Relaxed structures from a DFT study of interstitial H in amorphous Ga2O3

They can include metastable forms and reference structures, such as a clean host or a free molecule. Learned potentials proposed many of the starting structures, and made any amorphous part.

A periodic cell (72 Ga, 1 H and 108 O atoms, charge -1), relaxed in r2SCAN:
181
Lattice="12.7443 0 0 0 12.7443 0 0 0 12.7443" pbc="T T T"
O 3.446 11.283 0.179
Ga 7.802 12.282 0.288
O 10.958 4.019 0.401
O 4.311 3.792 0.585
O 8.876 10.79 0.598
O 0.856 12.56 0.614
O 0.759 2.741 0.674
Ga 1.683 10.871 0.655
O 7.835 5.458 0.811
O 6.202 11.405 0.795
Ga 11.724 12.318 0.76
O 5.119 6.365 0.917
Ga 8.011 7.271 0.858
Ga 8.62 3.743 0.993
O 1.591 5.272 1.018
Ga 1.957 1.306 1.084
Ga 5.972 4.681 1.139
O 9.529 8.347 1.077
Ga 5.939 9.63 1.192
O 6.901 3.106 1.409
Ga 11.846 2.821 1.521
O 11.512 10.659 1.539
O 8.179 0.751 1.614
O 11.092 1.123 1.555
Ga 4.484 11.907 1.627
Ga 2.906 4.185 1.752
Ga 11.019 7.398 1.765
O 0.05 7.988 1.85
O 6.867 8.268 1.932
O 3.101 7.658 2.129
O 5.17 0.72 2.235
Ga 1.421 6.807 2.168
Ga 9.691 10.266 2.233
O 1.648 10.118 2.327
O 2.645 2.511 2.42
O 2.758 0.005 2.525
Ga 6.744 1.663 2.538
O 9.488 3.235 2.508
O 4.661 10.229 2.487
Ga 4.635 6.612 2.763
Ga 9.501 1.176 2.955
O 5.922 5.2 3.002
Ga 3.157 9.295 3.011
Ga 12.561 9.758 2.972
O 12.091 3.765 3.109
O 10.757 8.912 3.142
O 3.345 5.221 3.236
O 10.491 6.293 3.153
Ga 3.913 1.537 3.358
Ga 10.371 4.521 3.518
O 8.094 10.081 3.492
O 9.931 11.927 3.459
O 0.013 11.508 3.763
Ga 7.001 8.612 3.922
O 7.829 1.34 4.026
O 5.479 2.447 3.964
O 1.025 6.436 3.992
O 5.292 7.814 4.04
Ga 1.643 12.407 4.031
O 10.743 1.616 4.282
O 8.276 7.295 4.32
Ga 12.736 2.744 4.514
Ga 5.574 4.182 4.487
Ga 11.555 12.728 4.462
O 0.49 1.012 4.643
Ga 10.044 7.918 4.557
O 2.944 8.928 4.746
Ga 2.338 5.365 4.862
O 0.023 9.149 4.874
Ga 9.022 11.043 4.854
O 3.143 1.252 5.01
O 1.638 3.603 5.101
O 9.368 4.539 5.099
O 2.607 11.497 5.286
Ga 0.156 7.28 5.439
Ga 6.903 0.844 5.507
Ga 8.103 5.879 5.542
O 9.938 9.59 5.52
O 4.181 4.204 5.785
O 6.577 4.972 5.805
O 11.073 6.974 5.829
Ga 4.455 8.201 5.763
O 6.428 9.322 5.815
O 5.46 12.345 5.787
O 3.368 6.602 5.893
O 11.893 3.555 5.959
O 7.963 12.035 5.969
Ga 1.953 9.852 6.067
O 10.938 11.934 6.094
Ga 3.073 2.755 6.16
Ga 11.65 10.084 6.232
Ga 3.704 12.711 6.328
Ga 10.152 3.611 6.521
O 1.01 5.748 6.532
Ga 6.553 11 6.625
O 8.469 7.058 6.946
O 1.093 8.168 6.904
O 6.941 1.963 6.96
O 5.578 7.204 7
O 0.528 10.766 7.016
Ga 0.52 4.083 7.066
Ga 5.016 5.409 7.111
O 3.514 9.326 7.139
O 9.78 1.96 7.166
O 4.107 1.631 7.306
Ga 7.097 8.249 7.382
Ga 10.685 0.321 7.548
Ga 2.34 6.78 7.476
O 2.076 3.282 7.667
Ga 10.248 6.949 7.661
O 11.183 8.944 7.715
O 9.752 4.926 7.791
O 8.128 9.945 7.886
O 2.825 11.986 7.9
O 12.424 0.713 8.115
Ga 8.227 1.526 8.245
Ga 5.473 2.312 8.303
O 5.68 10.92 8.279
Ga 0.939 12.031 8.298
O 5.774 4.183 8.41
O 3.52 5.609 8.372
Ga 0.032 8.135 8.491
Ga 3.85 10.521 8.51
O 12.359 3.729 8.646
O 11.86 6.522 8.618
O 9.195 0 8.655
Ga 9.822 9.716 8.89
O 6.513 1.094 9.311
O 1.762 7.236 9.255
O 9.542 7.811 9.294
O 6.635 8.364 9.28
Ga 2.624 3.139 9.422
Ga 8.941 4.54 9.378
O 11.008 11.142 9.383
Ga 7.058 10.187 9.516
Ga 12.487 2.014 9.567
O 8.287 2.853 9.564
O 0.451 9.377 9.709
O 1.574 1.69 9.837
Ga 12.012 5.121 9.828
O 7.611 5.668 9.937
O 4.265 2.584 10.002
Ga 5.943 4.843 10.144
O 3.45 9.641 10.113
Ga 2.98 6.092 10.164
Ga 7.963 7.445 10.155
O 1.02 11.929 10.173
O 10.798 1.546 10.3
O 8.75 10.234 10.446
O 3.931 12.222 10.402
Ga 9.962 12.52 10.443
Ga 5.675 0.04 10.521
O 10.307 4.79 10.624
O 2.243 4.446 10.735
Ga 1.87 8.77 10.734
Ga 2.365 0.35 10.826
O 4.798 6.138 10.782
Ga 12.317 10.693 10.789
O 6.137 11.028 10.902
O 12.463 3.239 11.087
Ga 7.497 2.115 11.207
O 8.349 0.269 11.389
Ga 10.612 3.024 11.468
O 6.245 3.64 11.482
O 12.687 5.785 11.459
Ga 4.39 10.518 11.462
O 11.088 9.222 11.594
O 2.684 7.348 11.659
O 11.254 11.99 11.771
Ga 4.622 2.545 11.921
O 7.961 8.026 11.889
O 5.946 1.162 11.983
Ga 0.936 4.258 12.133
Ga 9.289 9.45 12.092
O 1 9.886 12.054
O 8.906 2.842 12.183
O 3.027 1.39 12.295
Ga 4.422 7.268 12.256
H 11.64 9.01 12.36
O 5.014 8.999 12.453
Ga 11.171 5.852 12.559

A periodic cell (72 Ga, 1 H and 108 O atoms, charge -1), relaxed in HSE06:
181
Lattice="12.7443 0 0 0 12.7443 0 0 0 12.7443" pbc="T T T"
O 3.45 11.282 0.181
Ga 7.809 12.274 0.294
O 10.96 4.003 0.406
O 4.311 3.803 0.57
O 8.874 10.775 0.602
O 0.859 12.562 0.625
O 0.771 2.749 0.702
Ga 1.685 10.878 0.654
O 7.819 5.449 0.814
O 6.206 11.396 0.792
Ga 11.73 12.323 0.764
O 5.102 6.369 0.916
Ga 8.008 7.259 0.851
Ga 8.595 3.729 0.986
O 1.588 5.274 1.015
Ga 1.963 1.308 1.083
O 9.528 8.321 1.064
Ga 5.96 4.688 1.156
Ga 5.931 9.622 1.185
O 6.882 3.107 1.413
Ga 11.85 2.809 1.526
O 11.511 10.67 1.549
O 8.166 0.753 1.617
O 11.093 1.12 1.561
Ga 4.491 11.9 1.625
Ga 2.907 4.191 1.741
Ga 11.014 7.403 1.783
O 0.043 7.989 1.865
O 6.868 8.265 1.919
O 3.083 7.666 2.141
Ga 1.413 6.805 2.168
Ga 9.693 10.278 2.236
O 5.166 0.698 2.265
O 1.641 10.13 2.327
O 2.666 2.515 2.402
O 2.752 0.013 2.528
Ga 6.722 1.664 2.54
O 9.462 3.243 2.504
O 4.652 10.222 2.471
Ga 4.619 6.622 2.757
Ga 9.473 1.176 2.961
O 5.906 5.216 3.004
Ga 3.146 9.303 3.007
Ga 12.554 9.764 2.974
O 12.071 3.749 3.119
O 10.742 8.915 3.137
O 3.332 5.237 3.222
O 10.486 6.289 3.155
Ga 3.905 1.54 3.362
Ga 10.36 4.516 3.504
O 8.087 10.062 3.493
O 9.912 11.911 3.454
O 12.742 11.508 3.779
O 5.459 2.477 3.933
Ga 7.001 8.594 3.911
O 7.791 1.32 4.026
O 1.014 6.444 3.994
O 5.287 7.822 4.029
Ga 1.626 12.406 4.014
O 10.685 1.599 4.292
O 8.28 7.295 4.336
Ga 11.54 -0.001 4.446
O 0.475 1.04 4.548
Ga 0.055 2.788 4.516
Ga 5.586 4.193 4.488
Ga 10.041 7.932 4.562
O 2.961 8.973 4.749
Ga 9.007 11.027 4.843
Ga 2.339 5.392 4.85
O 0.007 9.151 4.871
O 3.148 1.278 5.022
O 1.675 3.63 5.089
O 9.397 4.54 5.105
O 2.581 11.531 5.296
Ga 0.154 7.293 5.439
Ga 6.909 0.816 5.524
Ga 8.123 5.87 5.547
O 9.944 9.601 5.517
O 4.201 4.231 5.789
O 6.605 4.956 5.801
O 11.072 6.991 5.83
Ga 4.455 8.205 5.757
O 6.42 9.31 5.822
O 5.454 12.34 5.805
O 3.343 6.629 5.876
O 11.933 3.516 5.988
O 7.952 12.006 5.965
Ga 1.967 9.872 6.078
O 10.963 11.948 6.093
Ga 3.101 2.781 6.163
Ga 11.657 10.098 6.229
Ga 3.7 12.729 6.328
Ga 10.18 3.606 6.515
O 1.003 5.753 6.537
Ga 6.54 10.983 6.629
O 1.091 8.175 6.897
O 6.948 1.932 6.973
O 8.471 7.048 6.95
O 5.579 7.191 6.978
O 0.537 10.761 7.032
Ga 0.532 4.098 7.097
Ga 5.032 5.403 7.121
O 3.515 9.332 7.14
O 9.79 1.969 7.172
O 4.12 1.646 7.306
Ga 7.096 8.238 7.376
Ga 10.694 0.335 7.537
Ga 2.337 6.787 7.468
O 2.09 3.291 7.663
Ga 10.252 6.958 7.655
O 11.182 8.962 7.712
O 9.776 4.92 7.788
O 8.12 9.931 7.891
O 2.832 11.99 7.899
O 12.425 0.71 8.128
Ga 8.242 1.525 8.249
Ga 5.483 2.306 8.316
O 5.679 10.905 8.282
Ga 0.947 12.037 8.302
O 5.772 4.178 8.415
O 3.528 5.628 8.36
Ga 0.032 8.154 8.479
Ga 3.851 10.523 8.509
O 9.213 0.006 8.65
O 11.86 6.542 8.615
O 12.397 3.745 8.685
Ga 9.813 9.714 8.894
O 1.767 7.24 9.243
O 6.519 1.096 9.329
O 9.547 7.808 9.285
O 6.64 8.342 9.269
Ga 2.625 3.132 9.421
Ga 8.949 4.531 9.365
O 10.989 11.129 9.414
Ga 7.048 10.165 9.517
Ga 12.49 2.012 9.583
O 8.287 2.852 9.557
O 0.438 9.363 9.728
O 1.58 1.682 9.822
Ga 11.995 5.15 9.82
O 7.623 5.662 9.925
O 4.262 2.581 10.002
Ga 5.957 4.844 10.144
Ga 7.974 7.439 10.146
O 3.441 9.656 10.113
Ga 2.98 6.091 10.151
O 1.024 11.927 10.171
O 10.791 1.55 10.29
O 8.728 10.193 10.449
O 3.934 12.225 10.408
Ga 9.975 12.53 10.444
Ga 5.677 0.036 10.528
O 10.313 4.767 10.609
O 2.241 4.444 10.722
Ga 1.87 8.773 10.732
Ga 2.37 0.352 10.819
O 4.798 6.126 10.777
Ga 12.315 10.692 10.797
O 6.126 11.022 10.892
O 12.469 3.179 11.126
Ga 7.497 2.107 11.197
O 8.357 0.259 11.396
Ga 10.612 3.021 11.467
O 6.249 3.625 11.461
O 12.681 5.75 11.457
Ga 4.387 10.518 11.462
O 2.693 7.35 11.638
O 11.088 9.231 11.615
O 11.268 12.002 11.775
Ga 4.628 2.546 11.915
O 7.968 8.002 11.882
O 5.946 1.162 11.981
Ga 0.937 4.233 12.123
Ga 9.284 9.435 12.096
O 1.009 9.892 12.055
O 8.903 2.84 12.178
Ga 4.425 7.263 12.241
O 3.02 1.393 12.288
O 5.01 8.994 12.445
H 11.633 9.023 12.382
Ga 11.201 5.832 12.596

A periodic cell (72 Ga and 108 O atoms), relaxed in r2SCAN:
180
Lattice="12.7443 0 0 0 12.7443 0 0 0 12.7443" pbc="T T T"
O 3.542 11.307 0.191
Ga 7.868 12.292 0.304
O 10.907 4.117 0.431
O 0.751 2.796 0.614
O 4.308 3.823 0.571
O 10.111 7.006 0.55
O 8.931 10.699 0.636
Ga 1.78 10.934 0.65
O 0.885 12.589 0.646
O 7.81 5.388 0.745
Ga 8.163 7.165 0.771
O 6.304 11.382 0.775
Ga 11.764 12.351 0.817
O 5.192 6.401 0.908
Ga 8.626 3.702 1.03
O 1.602 5.318 1.009
Ga 1.971 1.35 1.081
Ga 5.983 4.655 1.108
Ga 6.109 9.583 1.151
O 6.914 3.066 1.427
Ga 11.868 2.888 1.517
O 11.127 1.18 1.564
Ga 4.61 11.878 1.63
O 8.247 0.706 1.674
Ga 2.901 4.196 1.742
O 11.521 10.713 1.693
O 0.083 8.023 1.9
O 7.231 8.33 1.863
Ga 11.138 7.418 2.032
O 3.133 7.678 2.091
O 5.224 0.707 2.248
Ga 1.476 6.833 2.197
O 1.746 10.134 2.301
O 2.655 2.527 2.421
O 4.792 10.184 2.443
Ga 9.658 10.484 2.369
O 9.522 3.246 2.548
O 2.797 0.034 2.569
Ga 6.793 1.641 2.577
Ga 4.653 6.58 2.732
O 10.227 8.772 2.866
Ga 9.555 1.233 3.015
O 5.904 5.143 2.98
Ga 3.267 9.299 2.996
Ga 12.715 9.89 2.963
O 12.13 3.778 3.115
O 3.316 5.252 3.21
O 10.626 6.254 3.319
Ga 3.94 1.523 3.357
Ga 10.412 4.483 3.629
O 8.037 10.26 3.563
O 9.972 12.003 3.553
O 0.128 11.582 3.83
O 5.315 7.838 3.898
Ga 7.009 8.709 3.926
O 5.505 2.414 4.012
O 1.044 6.457 3.994
O 7.888 1.402 4.067
Ga 1.735 12.528 4.137
O 10.84 1.655 4.311
O 8.231 7.334 4.372
Ga 5.574 4.165 4.492
Ga 11.633 0.011 4.568
Ga 12.704 2.747 4.552
Ga 9.991 7.961 4.585
O 2.972 9.017 4.741
O 12.477 9.079 4.687
O 0.526 1.047 4.838
Ga 2.368 5.397 4.877
O 3.153 1.291 5.027
Ga 9.015 11.141 4.968
O 1.613 3.644 5.145
O 9.328 4.537 5.155
O 2.699 11.549 5.339
Ga 0.121 7.291 5.405
Ga 6.902 0.911 5.534
O 9.941 9.628 5.482
Ga 8.081 5.906 5.572
O 6.199 9.416 5.625
Ga 4.534 8.295 5.686
O 4.155 4.241 5.768
O 6.544 5.003 5.805
O 3.436 6.675 5.83
O 5.465 12.428 5.786
O 11.869 3.714 5.915
O 11.041 7.03 5.883
O 7.945 12.128 6.036
Ga 2.064 9.944 6.138
O 10.905 11.943 6.133
Ga 3.061 2.791 6.181
Ga 11.631 10.085 6.244
Ga 3.74 0.028 6.397
O 1.06 5.832 6.53
Ga 10.168 3.656 6.591
Ga 6.507 11.003 6.6
O 1.076 8.26 6.792
O 0.521 10.811 6.936
O 6.955 2.034 6.997
Ga 0.548 4.156 7.021
O 8.452 7.051 6.995
O 5.602 7.269 6.974
Ga 5.035 5.466 7.09
O 9.834 1.985 7.196
O 3.507 9.315 7.217
O 4.114 1.691 7.35
Ga 2.421 6.923 7.401
Ga 7.087 8.246 7.439
Ga 10.704 0.294 7.63
O 2.083 3.349 7.69
Ga 10.256 6.987 7.687
O 7.818 9.962 7.651
O 11.233 8.983 7.782
O 9.776 4.977 7.855
O 2.77 12.015 7.931
O 12.458 0.77 8.092
Ga 8.267 1.6 8.251
Ga 5.497 2.393 8.317
O 3.556 5.71 8.33
O 5.595 11.088 8.281
Ga 0.878 12.015 8.329
O 5.82 4.26 8.425
Ga 0.13 8.162 8.475
O 12.338 3.76 8.584
Ga 3.828 10.584 8.557
O 9.188 0.066 8.708
O 11.901 6.571 8.651
O 1.81 7.341 9.181
O 9.533 7.807 9.3
Ga 10.288 9.611 9.329
O 11.169 11.339 9.347
O 6.552 1.23 9.392
Ga 2.613 3.234 9.446
Ga 8.88 4.64 9.393
O 6.643 8.426 9.363
Ga 7.063 10.279 9.387
Ga 12.515 2.072 9.521
O 8.388 2.91 9.602
O 0.539 9.486 9.65
Ga 12.071 5.137 9.817
O 1.568 1.803 9.918
O 4.263 2.72 10.029
O 7.595 5.75 10.059
Ga 2.997 6.183 10.111
Ga 5.926 4.874 10.181
Ga 7.974 7.539 10.216
O 3.494 9.684 10.158
O 1.024 12.013 10.215
O 8.767 10.391 10.267
O 10.903 1.546 10.367
O 3.953 12.273 10.399
Ga 5.697 0.068 10.502
Ga 10.003 12.554 10.45
O 2.129 4.596 10.671
O 10.27 4.9 10.657
Ga 1.898 8.856 10.744
Ga 2.392 0.409 10.809
O 4.774 6.156 10.803
Ga 12.387 10.728 10.881
O 6.196 11.067 10.87
O 12.412 3.445 11.03
O 11.006 9.303 11.14
Ga 7.497 2.131 11.198
O 8.405 0.283 11.429
Ga 10.602 3.019 11.464
O 6.271 3.663 11.509
O 12.581 5.947 11.532
Ga 4.485 10.532 11.477
O 2.685 7.404 11.636
Ga 4.638 2.551 11.932
Ga 9.395 9.685 11.91
O 11.206 11.939 11.871
O 5.959 1.171 11.994
O 8.173 8.184 11.952
O 1.04 9.954 12.071
O 8.93 2.824 12.205
Ga 0.906 4.406 12.152
O 3.047 1.415 12.305
Ga 10.912 5.758 12.253
Ga 4.411 7.292 12.276
O 5.111 8.991 12.445
